Relaxed point defects in BaGe4O9 (P321)

Each is one defect in a periodic cell, named by the atoms that it adds and removes. Nearby atoms may have rearranged, and its site needn't be the most stable one. Unless it was free, the lattice is the bulk crystal's, which may come from another functional.

O in place of one Ge atom (Ba6Ge23O55, charge -6), loosely relaxed in r2SCAN:
84
Lattice="0 0 -9.5098 5.8247 -10.0887 0 -5.8247 -10.0887 0" pbc="T T T"
Ba -1.923 -16.769 -9.502
Ba -2.136 -10.149 -9.428
Ge -0.016 -13.359 -8.996
O -1.348 -5.907 -8.907
O -0.186 -8.255 -8.843
O 1.295 -6.105 -8.799
O 2.621 -9.017 -8.172
O 0.604 -3.238 -8.198
O -0.637 -18.655 -8.055
O -4.373 -10.314 -8.067
O -3.392 -7.888 -8.1
O -0.091 -14.963 -7.995
O 4.702 -11.359 -8.03
O -1.311 -12.55 -7.898
O 1.345 -12.745 -7.84
Ge 0.994 -8.574 -7.569
Ge -2.191 -6.679 -7.568
Ge 1.09 -4.851 -7.587
Ge 3.943 -9.934 -7.277
Ge -4.878 -8.556 -7.253
Ge 0.711 -1.627 -7.298
O -3.003 -14.918 -7.155
O 2.787 -15.287 -7.056
O 0.113 -10.044 -7.062
Ge 1.034 -15.308 -6.674
Ge -2.226 -13.383 -6.634
Ge 1.039 -11.511 -6.622
O 0.553 -16.957 -6.296
O -3.464 -12.189 -6.333
O -1.316 -7.522 -6.283
O 1.382 -7.435 -6.269
O -0.055 -5.105 -6.275
O 2.669 -10.993 -6.227
O -4.431 -9.339 -5.718
O 4.49 -9.204 -5.747
O -0.098 -1.578 -5.719
O 1.261 -14.174 -5.324
O -1.383 -14.144 -5.271
O -0.033 -11.843 -5.239
Ge 0.003 -6.672 -5.192
Ba 3.839 -13.299 -4.844
Ba -1.869 -16.918 -4.671
Ge 5.798 -10.065 -4.704
Ba -2.126 -10.035 -4.531
Ge -0.027 -13.392 -4.191
O -1.322 -5.862 -4.163
O -0.029 -8.205 -4.117
O 1.354 -5.945 -4.124
O -0.098 -18.57 -3.69
O 4.457 -10.925 -3.713
O -4.482 -10.783 -3.634
O -3.639 -13.365 -3.405
O -3.504 -7.635 -3.381
O -0.059 -14.998 -3.193
O 2.803 -8.963 -3.214
O 1.457 -12.747 -3.143
O -1.172 -12.546 -2.975
O -0.15 -3.342 -2.909
Ge 1.137 -8.612 -2.825
Ge -2.194 -6.631 -2.82
Ge 1.141 -4.735 -2.821
O 0.231 -10.122 -2.484
Ge 0.95 -1.921 -2.422
O 2.86 -15.178 -2.289
Ge 0.843 -18.389 -2.178
Ge 4.117 -10.153 -2.15
Ge -2.366 -13.511 -1.988
O 2.757 -5.138 -1.962
Ge 1.111 -15.182 -1.879
Ge 1.089 -11.555 -1.874
O -1.358 -7.558 -1.564
O 0 -5.268 -1.499
O -3.923 -9.361 -1.36
O 4.821 -8.723 -1.38
O 1.354 -7.614 -1.392
O -0.372 -1.252 -1.373
O 0.627 -16.782 -1.279
O 2.751 -11.093 -1.34
O -3.493 -12.281 -1.187
O -1.285 -14.099 -0.623
O 1.377 -14.023 -0.573
Ge -0.034 -6.778 -0.481
O 0.084 -11.744 -0.441
Ba -1.717 -3.282 -0.316

O in place of one Ge atom (Ba6Ge23O55, charge +3, atomic moments summing to 2.5 μB), loosely relaxed in r2SCAN:
84
Lattice="0 0 -9.5098 5.8247 -10.0887 0 -5.8247 -10.0887 0" pbc="T T T"
Ge 0.125 -13.575 -9.129
O -0.032 -8.236 -8.871
O 1.519 -6.023 -8.835
O -0.989 -5.79 -8.629
O -0.11 -18.644 -8.461
O -4.46 -10.719 -8.544
O 4.617 -11.162 -8.249
O 0.513 -3.328 -8.238
O 2.668 -9.095 -8.073
O -3.212 -7.864 -8.087
O -0.147 -14.999 -7.994
O 1.225 -12.811 -7.884
O -1.903 -12.326 -7.764
Ge 0.861 -4.958 -7.611
Ge 1.017 -8.62 -7.531
Ge -2.076 -6.619 -7.474
Ge 0.385 -1.704 -7.547
Ge -4.725 -8.281 -7.186
O 2.783 -15.242 -7.122
Ge 3.657 -10.175 -7.079
O 0.141 -10.116 -7.08
O -2.68 -11.754 -7.02
O 2.724 -4.909 -6.922
Ge 1.038 -15.264 -6.714
Ge 0.949 -11.633 -6.617
O 1.41 -7.47 -6.265
O 0.582 -16.928 -6.248
O -1.3 -7.504 -6.172
O 2.632 -11.299 -6.136
O -0.047 -5.108 -6.139
O -4.354 -9.494 -5.961
O -2.743 -14.109 -5.921
O 4.644 -9.327 -5.919
O 0.078 -1.705 -5.837
O -1.547 -14.479 -5.454
O 1.156 -14.206 -5.32
O -0.204 -11.989 -5.346
Ge 0.086 -6.722 -5.161
Ge -5.706 -10.171 -4.817
Ba -1.936 -3.406 -4.762
Ba -1.912 -9.979 -4.748
Ba 3.913 -6.991 -4.749
Ge -0.05 -13.389 -4.179
O -0.026 -8.241 -4.076
O 1.483 -6.063 -4.114
O -1.076 -5.836 -4.005
O -0.069 -18.704 -3.739
O 4.67 -11.054 -3.688
O -4.318 -10.765 -3.701
O -3.145 -7.887 -3.383
O 2.721 -9.076 -3.321
O 0.572 -3.317 -3.277
O -0.219 -14.968 -3.203
O -1.423 -12.617 -3.226
O 1.329 -12.754 -3.142
Ge 1.091 -8.599 -2.776
Ge -2.019 -6.637 -2.777
Ge 1.116 -4.956 -2.796
O 2.828 -15.234 -2.542
Ge -4.679 -8.239 -2.539
Ge 3.826 -10.173 -2.409
Ge 1.038 -1.81 -2.43
O 0.202 -10.07 -2.271
O 2.815 -4.892 -2.248
Ge 1.115 -15.263 -2.089
Ge -2.187 -13.463 -1.872
Ge 1.053 -11.571 -1.857
O 0.648 -16.9 -1.582
O 1.44 -7.444 -1.501
O -3.344 -12.196 -1.405
O 2.762 -11.265 -1.444
O -1.354 -7.439 -1.361
O -0.012 -5.177 -1.449
O -4.316 -9.389 -1.257
O 4.579 -9.15 -1.166
O -0.192 -1.42 -1.196
O 1.396 -14.266 -0.661
O -0.012 -11.942 -0.498
O -1.417 -14.1 -0.415
Ge 0.113 -6.717 -0.413
Ba -1.873 -3.445 -0.287
Ge -5.705 -9.928 -0.195
Ba -1.928 -9.915 -0.197
Ba -1.871 -16.815 -0.064

O in place of one Ge atom (Ba6Ge23O55, charge +1, atomic moments summing to 0.9 μB), loosely relaxed in r2SCAN:
84
Lattice="0 0 -9.5098 5.8247 -10.0887 0 -5.8247 -10.0887 0" pbc="T T T"
Ge 0.089 -13.571 -9.11
O -0.043 -8.237 -8.903
O -1.256 -5.88 -8.856
O 1.429 -6.011 -8.823
O -4.446 -10.634 -8.537
O -0.191 -18.619 -8.438
O 4.598 -11.029 -8.421
O 2.669 -9 -8.083
O -3.285 -7.893 -8.083
O 0.901 -3.288 -8.062
O -0.089 -15.04 -8.025
O 1.192 -12.791 -7.892
O -2.089 -12.108 -7.743
Ge 1.013 -8.572 -7.55
Ge -2.127 -6.642 -7.534
Ge 1.231 -4.929 -7.458
Ge -4.688 -11.802 -7.262
Ge 1.029 -18.365 -7.182
Ge 3.718 -10.136 -7.183
O 2.77 -15.271 -7.09
O 0.163 -10.067 -7.067
O 2.963 -5.168 -6.838
Ge 1.015 -15.256 -6.662
O -2.898 -11.737 -6.693
Ge 0.959 -11.591 -6.636
O -2.226 -14.052 -6.316
O 2.681 -11.292 -6.26
O -1.28 -7.539 -6.276
O 1.415 -7.438 -6.269
O -0.025 -5.134 -6.252
O 0.569 -16.927 -6.202
O -4.402 -9.489 -5.955
O 4.594 -9.289 -5.914
O 0.031 -1.635 -5.895
O -1.25 -14.578 -5.446
O 1.293 -14.184 -5.294
O -0.125 -11.955 -5.316
Ge 0.042 -6.719 -5.212
Ge -5.777 -10.146 -4.814
Ba -1.925 -10.029 -4.764
Ba -1.906 -3.388 -4.816
Ba 3.864 -6.935 -4.708
Ge -0.061 -13.45 -4.25
O -0.043 -8.247 -4.121
O 1.397 -6.037 -4.12
O -1.216 -5.883 -4.134
O -0.127 -18.698 -3.707
O 4.6 -11.044 -3.697
O -4.375 -10.746 -3.695
O -1.426 -12.659 -3.264
O 2.647 -9.072 -3.304
O -3.236 -7.918 -3.348
O 0.614 -3.3 -3.316
O -0.183 -14.997 -3.19
O 1.296 -12.776 -3.149
Ge 1.013 -8.58 -2.76
Ge -2.065 -6.668 -2.821
Ge 1.109 -4.937 -2.786
Ge -4.757 -8.278 -2.461
O -2.981 -5.17 -2.476
Ge 3.754 -10.173 -2.407
Ge 1.03 -1.8 -2.415
O 0.16 -10.079 -2.273
O 2.815 -4.904 -2.263
Ge 1.127 -15.261 -2.045
Ge -2.17 -13.475 -1.887
Ge 1 -11.601 -1.875
O 0.633 -16.897 -1.522
O -1.284 -7.53 -1.507
O 1.411 -7.403 -1.511
O -0.054 -5.147 -1.476
O -3.33 -12.204 -1.428
O 2.701 -11.274 -1.435
O -4.445 -9.454 -1.2
O 4.532 -9.178 -1.168
O -0.22 -1.5 -1.198
O 1.395 -14.202 -0.659
O -0.081 -11.954 -0.517
O -1.423 -14.14 -0.425
Ge 0.037 -6.691 -0.422
Ba -1.998 -9.96 -0.125
Ge 5.783 -10.048 -0.073
Ba -1.839 -3.378 -0.058
Ba -1.913 -16.828 -0.038

O in place of one Ge atom (Ba6Ge23O55, charge -1, atomic moments summing to 0.9 μB), loosely relaxed in r2SCAN:
84
Lattice="0 0 -9.5098 5.8247 -10.0887 0 -5.8247 -10.0887 0" pbc="T T T"
Ba -1.958 -10.294 -9.129
Ge 0.112 -13.474 -9.001
O -0.09 -8.215 -8.895
O 1.373 -5.952 -8.865
O -1.339 -5.901 -8.936
O -0.229 -18.563 -8.458
O 4.462 -10.981 -8.439
O -4.568 -10.551 -8.378
O -0.008 -15.093 -8.053
O 2.621 -8.942 -8.06
O 1.633 -12.836 -8.043
O -3.292 -7.968 -8.049
O 0.9 -3.201 -8.041
O -0.751 -12.397 -7.784
Ge -2.104 -6.719 -7.58
Ge 0.956 -8.555 -7.515
Ge 1.198 -4.857 -7.509
Ge 0.993 -18.447 -7.189
Ge -4.59 -11.778 -7.088
Ge 3.578 -10.164 -7.147
O 0.122 -10.047 -7.062
O -2.987 -5.286 -7.002
O -2.863 -15.191 -6.937
Ge 0.767 -11.742 -6.858
Ge 1.074 -15.358 -6.714
O -2.948 -11.647 -6.56
O -2.178 -13.989 -6.451
O -1.193 -7.574 -6.347
O 1.426 -7.373 -6.279
O -0.035 -5.094 -6.284
O 0.546 -16.983 -6.208
O 2.49 -11.226 -6.232
O -4.453 -9.461 -5.868
O 4.539 -9.298 -5.927
O -0.061 -1.623 -5.865
O 1.206 -14.237 -5.377
O -1.528 -14.441 -5.316
O -0.01 -11.929 -5.259
Ge 0.037 -6.67 -5.232
Ba 3.807 -13.42 -4.859
Ba 3.854 -6.937 -4.763
Ge -0.014 -0.064 -4.797
Ba -1.911 -10.128 -4.73
Ge -0.042 -13.437 -4.274
O -0.048 -8.189 -4.15
O -1.301 -5.885 -4.215
O 1.376 -5.954 -4.134
O -0.189 -18.707 -3.664
O 4.546 -11.031 -3.681
O -4.419 -10.701 -3.638
O -3.276 -7.948 -3.362
O -0.197 -15.019 -3.251
O 2.654 -8.967 -3.319
O 0.64 -3.229 -3.27
O 1.368 -12.869 -3.178
O -1.373 -12.644 -3.229
Ge -2.096 -6.692 -2.867
Ge 0.983 -8.557 -2.785
Ge 1.116 -4.874 -2.777
O 2.799 -15.301 -2.493
O 0.188 -10.114 -2.451
Ge 3.729 -10.096 -2.427
Ge -4.768 -8.33 -2.436
Ge -4.765 -11.83 -2.331
O 2.811 -4.867 -2.237
Ge 1.078 -15.268 -2.04
Ge 1.021 -11.618 -1.983
Ge -2.111 -13.463 -1.852
O -1.253 -7.557 -1.593
O 0.594 -16.922 -1.546
O 2.696 -11.236 -1.502
O 1.402 -7.422 -1.498
O -0.084 -5.151 -1.518
O -3.274 -12.179 -1.386
O -4.469 -9.505 -1.16
O 4.511 -9.161 -1.156
O -0.208 -1.519 -1.12
O 1.348 -14.224 -0.667
O -0.03 -11.958 -0.643
Ge -0.004 -6.701 -0.46
O -1.355 -14.166 -0.437
Ba -1.929 -16.801 -0.029
Ba 3.881 -13.423 -0.019
Ge 5.718 -10.05 -0.014

O in place of one Ge atom (Ba6Ge23O55, charge -3, atomic moments summing to 0.9 μB), loosely relaxed in r2SCAN:
84
Lattice="0 0 -9.5098 5.8247 -10.0887 0 -5.8247 -10.0887 0" pbc="T T T"
Ge -5.803 -10.052 -9.509
Ba -1.976 -10.084 -9.423
O 1.304 -5.974 -8.868
O -1.381 -5.879 -8.949
O -0.191 -8.12 -8.63
O 4.532 -10.942 -8.464
O -0.088 -18.582 -8.412
O -4.468 -10.741 -8.436
O 0.547 -3.32 -8.24
O -0.245 -14.72 -8.077
O 2.775 -8.855 -8.066
O -3.12 -7.837 -8.03
O -0.797 -13.415 -7.922
O 1.855 -13.145 -7.848
O 0.488 -10.437 -7.704
Ge 1.066 -8.738 -7.557
Ge 1.191 -4.851 -7.459
O -2.803 -15.215 -7.408
Ge -1.82 -6.664 -7.422
Ge 1.143 -18.153 -7.204
Ge -4.604 -12.053 -7.185
Ge 3.785 -10.055 -7.149
Ge 1.331 -14.836 -7
O -2.719 -11.873 -7.031
O -2.772 -5.236 -6.856
Ge 1.168 -11.87 -6.81
Ge -2.287 -13.624 -6.669
O 0.615 -16.536 -6.615
O -0.141 -5.591 -6.469
O 2.726 -11.155 -6.202
O -1.328 -7.771 -6.091
O 1.372 -7.828 -6.071
O 1.714 -3.545 -6.084
O 0.002 -1.415 -5.97
O -4.393 -9.188 -5.852
O 4.594 -9.133 -5.876
O -0.148 -11.859 -5.621
O 1.387 -13.856 -5.519
O -1.303 -14.304 -5.397
Ge 0.031 -6.938 -5.089
Ba -1.835 -16.804 -4.803
Ba -1.994 -10.095 -4.795
Ge -5.757 -10.008 -4.804
Ba -1.83 -3.334 -4.836
Ge -0.037 -13.339 -4.417
O -1.228 -5.961 -4.08
O 1.399 -6.036 -4.149
O -0.054 -8.395 -3.894
O 4.634 -10.953 -3.701
O -4.358 -10.727 -3.708
O -0.1 -18.578 -3.642
O 0.194 -14.983 -3.526
O -1.493 -12.636 -3.475
O 1.222 -12.395 -3.44
O -3.236 -7.903 -3.261
O 0.54 -3.271 -3.277
O 2.685 -9.026 -3.194
Ge 1.141 -4.901 -2.804
Ge -2.097 -6.632 -2.688
Ge 1.041 -8.74 -2.552
Ge -4.722 -11.882 -2.409
Ge 1.068 -18.25 -2.349
Ge 3.77 -10.19 -2.344
O 2.778 -15.31 -2.214
O -3.027 -14.831 -2.22
Ge 0.919 -15.035 -1.907
Ge -1.881 -13.36 -1.896
O 0.353 -10.174 -1.775
Ge 1 -11.934 -1.741
O -0.101 -5.231 -1.591
O 2.754 -11.361 -1.459
O -1.277 -7.613 -1.455
O 0.609 -16.783 -1.429
O -3.257 -12.223 -1.44
O 1.398 -7.476 -1.374
O -0.853 -14.687 -1.183
O -0.155 -1.455 -1.212
O -4.4 -9.395 -1.133
O 4.587 -9.176 -1.13
O 1.515 -13.578 -1.032
O -0.7 -12.19 -0.966
Ge -0.016 -6.691 -0.397
Ba -1.834 -3.352 -0.131
Ba 3.829 -6.694 -0.043

O in place of one Ge atom (Ba6Ge23O55, charge -5, atomic moments summing to 0.8 μB), loosely relaxed in r2SCAN:
84
Lattice="0 0 -9.5098 5.8247 -10.0887 0 -5.8247 -10.0887 0" pbc="T T T"
Ba -1.954 -16.722 -9.461
Ba -2.046 -10.17 -9.382
Ge -0.008 -13.364 -8.992
O -1.337 -5.908 -8.914
O -0.154 -8.267 -8.833
O 1.292 -6.073 -8.813
O 2.641 -9.004 -8.167
O 0.614 -3.236 -8.184
O -0.611 -18.649 -8.078
O 4.758 -11.334 -8.052
O -4.322 -10.297 -8.08
O -3.381 -7.872 -8.134
O -0.1 -14.966 -7.992
O -1.305 -12.549 -7.901
O 1.362 -12.772 -7.832
Ge 1.013 -8.584 -7.552
Ge -2.183 -6.672 -7.574
Ge 1.071 -4.856 -7.568
Ge 3.972 -9.921 -7.295
Ge -4.858 -8.518 -7.262
Ge 0.737 -1.612 -7.313
O 2.801 -15.274 -7.07
O -3.022 -14.92 -7.128
O 0.139 -10.064 -7.059
Ge 1.048 -15.292 -6.685
Ge -2.224 -13.386 -6.639
Ge 1.08 -11.527 -6.621
O 0.586 -16.949 -6.297
O -3.438 -12.165 -6.339
O 2.719 -11.015 -6.258
O -1.322 -7.547 -6.299
O 1.376 -7.427 -6.265
O -0.09 -5.119 -6.267
O 4.513 -9.192 -5.767
O -4.421 -9.322 -5.734
O -0.071 -1.557 -5.732
O 1.276 -14.187 -5.316
O -1.375 -14.135 -5.277
O 0.018 -11.849 -5.232
Ge -0.024 -6.694 -5.185
Ba 3.858 -13.325 -4.857
Ge -0.007 -20.14 -4.723
Ba -2.075 -10.087 -4.66
Ba 3.897 -6.793 -4.745
Ge -0.014 -13.403 -4.195
O -1.404 -5.957 -4.159
O -0.029 -8.229 -4.118
O 1.313 -5.934 -4.126
O -0.141 -18.535 -3.723
O 4.483 -10.925 -3.736
O -4.448 -10.706 -3.621
O -3.673 -13.342 -3.408
O -0.071 -15.009 -3.196
O 2.787 -8.989 -3.237
O 1.464 -12.781 -3.121
O -3.493 -7.84 -3.148
O -1.172 -12.544 -2.998
O -0.167 -3.323 -2.867
Ge 1.124 -8.623 -2.817
Ge -2.195 -6.695 -2.754
Ge 1.109 -4.737 -2.815
O 0.234 -10.139 -2.471
Ge 0.969 -1.904 -2.47
O 2.828 -15.253 -2.276
Ge 0.662 -18.325 -2.168
Ge 4.071 -10.124 -2.214
Ge -2.358 -13.489 -1.993
Ge 1.086 -15.164 -1.87
Ge 1.105 -11.568 -1.873
O 2.719 -5.092 -1.946
O -1.359 -7.631 -1.508
O -0.056 -5.318 -1.541
O 2.775 -11.096 -1.356
O 4.77 -8.69 -1.405
O 1.365 -7.612 -1.399
O -0.304 -1.147 -1.403
O 0.571 -16.756 -1.252
O -3.469 -12.22 -1.224
O -4.146 -9.357 -1.233
O -1.281 -14.082 -0.629
O 1.388 -14.029 -0.559
Ge -0.024 -6.791 -0.47
O 0.113 -11.747 -0.429
Ba -1.688 -3.27 -0.324

Ba in place of one O atom (Ba7Ge24O53, charge +2), loosely relaxed in r2SCAN:
84
Lattice="0 0 -9.5098 5.8247 -10.0887 0 -5.8247 -10.0887 0" pbc="T T T"
Ba -1.875 -10.226 -9.442
Ge 0.105 -13.471 -8.996
O -0.088 -8.27 -8.969
O 1.216 -5.991 -8.944
O -1.442 -5.967 -8.8
O -4.392 -10.649 -8.473
O 0.041 -18.449 -8.442
O 4.668 -10.883 -8.378
O 2.571 -8.974 -8.147
O 0.507 -3.219 -8.104
O 1.518 -12.769 -7.975
O -1.062 -12.64 -7.793
Ge 1.031 -4.855 -7.636
Ge 0.908 -8.519 -7.521
O -3.178 -7.927 -7.416
O 2.777 -4.817 -7.279
O 0.137 -10.112 -7.19
Ge 3.666 -10.017 -7.196
Ge -1.926 -6.558 -7.165
Ge 0.939 -1.7 -7.213
Ge 0.92 -18.36 -6.872
O -2.999 -5.2 -6.805
Ge 0.941 -15.164 -6.726
Ge -2.225 -13.438 -6.73
Ge 1.016 -11.588 -6.733
O -3.32 -12.105 -6.372
O -0.899 -7.746 -6.358
O -0.154 -5.292 -6.394
O 2.678 -11.149 -6.225
O 1.581 -7.447 -6.248
O 0.428 -16.848 -6.09
O 4.645 -9.165 -5.998
O -0.209 -1.647 -5.872
O -4.489 -9.624 -5.838
O -1.523 -14.147 -5.308
O 0.092 -11.836 -5.251
Ge 0.201 -6.764 -5.182
O 1.134 -14.318 -5.141
Ba 3.799 -13.491 -4.786
Ba -1.954 -10.072 -4.833
Ge -0.079 -0.146 -4.774
Ba -1.925 -16.828 -4.706
Ge -0.203 -13.36 -4.298
O -1.273 -5.979 -4.311
O 0.01 -8.245 -4.086
O 1.399 -5.869 -4.147
O -0.292 -18.786 -3.706
O 4.487 -11.073 -3.684
O -4.436 -10.663 -3.56
O -3.256 -7.965 -3.556
O -1.387 -12.428 -3.172
O 2.758 -8.92 -3.203
O 0.613 -3.254 -3.23
O -0.563 -14.746 -3.029
O 1.285 -13.023 -3.001
Ge -2.135 -6.688 -2.979
Ge 1.069 -8.618 -2.757
Ge -4.765 -8.34 -2.664
Ge 1.07 -4.901 -2.71
O 2.776 -15.271 -2.563
Ge 3.841 -10.094 -2.368
Ge 1.03 -14.976 -2.276
Ge -4.677 -11.9 -2.318
O 0.242 -10.135 -2.334
O 2.758 -4.905 -2.151
O 0.529 -16.781 -2.076
Ge -2.007 -13.558 -1.909
Ge 1.081 -11.629 -1.898
O 1.256 -7.342 -1.57
O -0.245 -5.177 -1.55
O 2.767 -11.259 -1.48
O -1.539 -7.5 -1.515
O -3.236 -12.308 -1.339
O -0.121 -1.378 -1.157
O -4.364 -9.194 -1.145
O 4.588 -9.121 -1.092
O 1.317 -14.397 -0.575
O 0.035 -11.981 -0.544
Ge -0.147 -6.721 -0.466
O -1.31 -14.251 -0.392
Ba 3.63 -6.777 -0.157
Ge 0.058 -20.042 -0.021
Ba -3.811 -6.763 -0.032
Ba -1.84 -3.219 -0.033

Ba in place of one O atom (Ba7Ge24O53, charge +4), loosely relaxed in r2SCAN:
84
Lattice="0 0 -9.5098 5.8247 -10.0887 0 -5.8247 -10.0887 0" pbc="T T T"
Ba -1.968 -10.056 -9.436
Ge 0.107 -13.235 -9.109
O 1.32 -5.946 -9.135
O 0.097 -8.353 -9.001
O -1.227 -5.941 -8.808
O -0.159 -18.592 -8.403
O -4.539 -10.645 -8.402
O 0.44 -3.292 -8.361
O 4.476 -11.158 -8.178
O 2.665 -9.04 -7.97
O -3.274 -8.003 -7.973
O 1.394 -12.641 -7.937
O -1.241 -12.521 -7.886
O -0.138 -14.955 -7.83
Ge 0.964 -4.916 -7.782
Ge 0.235 -1.717 -7.591
Ge 0.995 -8.537 -7.5
Ge -2.143 -6.706 -7.527
O 2.695 -4.691 -7.287
O 2.779 -15.314 -7.122
Ge -1.553 -14.065 -7.118
Ge -4.792 -8.393 -7.084
Ge 3.596 -10.149 -6.966
O 0.134 -10.002 -6.946
Ge 1.117 -15.364 -6.562
Ge 0.903 -11.582 -6.594
O 1.459 -7.181 -6.458
O -1.14 -7.506 -6.337
O 0.027 -4.949 -6.288
O 0.556 -16.993 -6.168
O 2.555 -11.199 -5.974
O 4.716 -9.319 -5.89
O -4.324 -9.541 -5.821
O 0.056 -1.738 -5.84
O -1.366 -14.385 -5.394
O 1.264 -14.181 -5.3
O -0.2 -11.972 -5.278
Ge 0.115 -6.554 -5.28
Ba -3.75 -13.281 -5.026
Ge -5.701 -10.181 -4.722
Ba -1.784 -9.788 -4.72
Ba 3.982 -6.909 -4.684
Ba 3.753 -13.453 -4.637
O 0.19 -8.133 -4.308
Ge -0.119 -13.503 -4.228
O -1.225 -5.869 -4.197
O 1.448 -5.742 -4.203
O 4.673 -11.056 -3.654
O -4.31 -10.949 -3.653
O -0.059 -18.755 -3.611
O -3.212 -7.739 -3.431
O -1.569 -12.759 -3.258
O 2.827 -8.948 -3.297
O -0.187 -15.043 -3.174
O 1.252 -12.834 -3.141
Ge 1.141 -8.538 -2.917
O 0.61 -3.368 -2.92
Ge -2.001 -6.545 -2.763
Ge 1.073 -5.144 -2.57
O 0.248 -10.019 -2.526
Ge -4.636 -8.163 -2.47
O 2.809 -15.188 -2.417
Ge 3.865 -10.114 -2.395
Ge -4.753 -11.874 -2.186
O 2.766 -4.933 -2.07
Ge 1.081 -15.215 -1.958
Ge 1.062 -11.508 -2.014
Ge -2.175 -13.499 -1.765
O 1.315 -7.211 -1.755
O -0.414 -5.354 -1.633
O 0.656 -16.881 -1.454
O 2.753 -11.235 -1.54
O -1.409 -7.67 -1.508
O -3.278 -12.199 -1.228
O -4.301 -9.403 -1.239
O 4.555 -9.111 -1.107
O -0.215 -1.352 -1.059
O -0.031 -11.788 -0.668
O 1.334 -14.198 -0.532
Ge -0.097 -6.832 -0.478
O -1.257 -14.18 -0.438
Ba 3.836 -13.522 -0.204
Ge 0.121 -19.915 -0.143
Ba 3.84 -6.766 -0.082

Ba in place of one O atom (Ba7Ge24O53, charge +3, atomic moments summing to 0.7 μB), loosely relaxed in r2SCAN:
84
Lattice="0 0 -9.5098 5.8247 -10.0887 0 -5.8247 -10.0887 0" pbc="T T T"
Ge -0.022 -13.378 -9.076
O -0.091 -8.264 -8.953
O 1.227 -5.964 -8.976
O -1.43 -5.945 -8.811
O -4.357 -10.654 -8.481
O 0.066 -18.436 -8.448
O 4.712 -10.875 -8.42
O 2.579 -8.997 -8.176
O 0.513 -3.229 -8.088
O -1.232 -12.605 -7.9
O 1.237 -13.182 -7.683
Ge 1.021 -4.873 -7.637
Ge 0.924 -8.564 -7.531
O -3.149 -7.869 -7.424
O 0.17 -10.179 -7.222
Ge 3.688 -10.038 -7.245
Ge -1.844 -6.538 -7.165
O 2.739 -4.849 -7.175
Ge 0.953 -1.698 -7.22
Ge 0.974 -18.329 -6.908
O -2.916 -5.171 -6.759
Ge -2.258 -13.436 -6.73
Ge 1.016 -11.648 -6.71
Ge 1.109 -15.145 -6.502
O 2.743 -11.337 -6.441
O -0.198 -5.36 -6.431
O -3.356 -12.136 -6.291
O -0.911 -7.795 -6.342
O 1.571 -7.488 -6.254
O 0.428 -16.821 -6.117
O 4.573 -9.179 -5.988
O -4.501 -9.584 -5.854
O -0.215 -1.614 -5.903
O -1.316 -14.162 -5.454
O 0.183 -11.816 -5.179
Ge 0.188 -6.817 -5.176
O 1.242 -14.347 -4.926
Ge 5.726 -10.2 -4.808
Ba -1.973 -10.064 -4.833
Ba 3.859 -6.742 -4.755
Ba -1.92 -3.381 -4.743
Ge -0.183 -13.334 -4.258
O -1.277 -5.99 -4.294
O 1.373 -5.868 -4.184
O 0.01 -8.28 -4.078
O -0.312 -18.76 -3.718
O 4.488 -11.049 -3.71
O -4.455 -10.639 -3.598
O -3.284 -7.92 -3.556
O 0.578 -3.258 -3.261
O -1.456 -12.424 -3.247
O 2.762 -8.911 -3.194
O -0.609 -14.721 -3.017
Ge -2.151 -6.665 -2.953
O 1.229 -13.015 -2.882
Ge 1.074 -8.623 -2.75
Ge -4.789 -8.315 -2.667
Ge 1.024 -4.912 -2.742
O 2.757 -15.262 -2.463
Ge -4.704 -11.885 -2.374
Ge 3.891 -10.058 -2.382
O 0.247 -10.14 -2.315
Ge 0.99 -14.969 -2.244
O 2.714 -4.926 -2.196
O 0.49 -16.764 -2.06
Ge -2.085 -13.565 -2.003
Ge 1.156 -11.571 -1.849
O 1.251 -7.339 -1.573
O -0.276 -5.184 -1.571
O 2.847 -11.243 -1.488
O -1.536 -7.511 -1.511
O -3.269 -12.301 -1.402
O -4.348 -9.178 -1.161
O -0.122 -1.354 -1.191
O 4.628 -9.086 -1.101
O 1.197 -14.428 -0.499
O -1.385 -14.161 -0.457
Ge -0.143 -6.723 -0.469
O 0.269 -11.811 -0.352
Ba 3.624 -6.781 -0.205
Ba -1.787 -3.225 -0.073
Ba -1.889 -10.197 -0.005
Ge -5.732 -9.943 -0.037
Ba -3.779 -6.757 -0.041
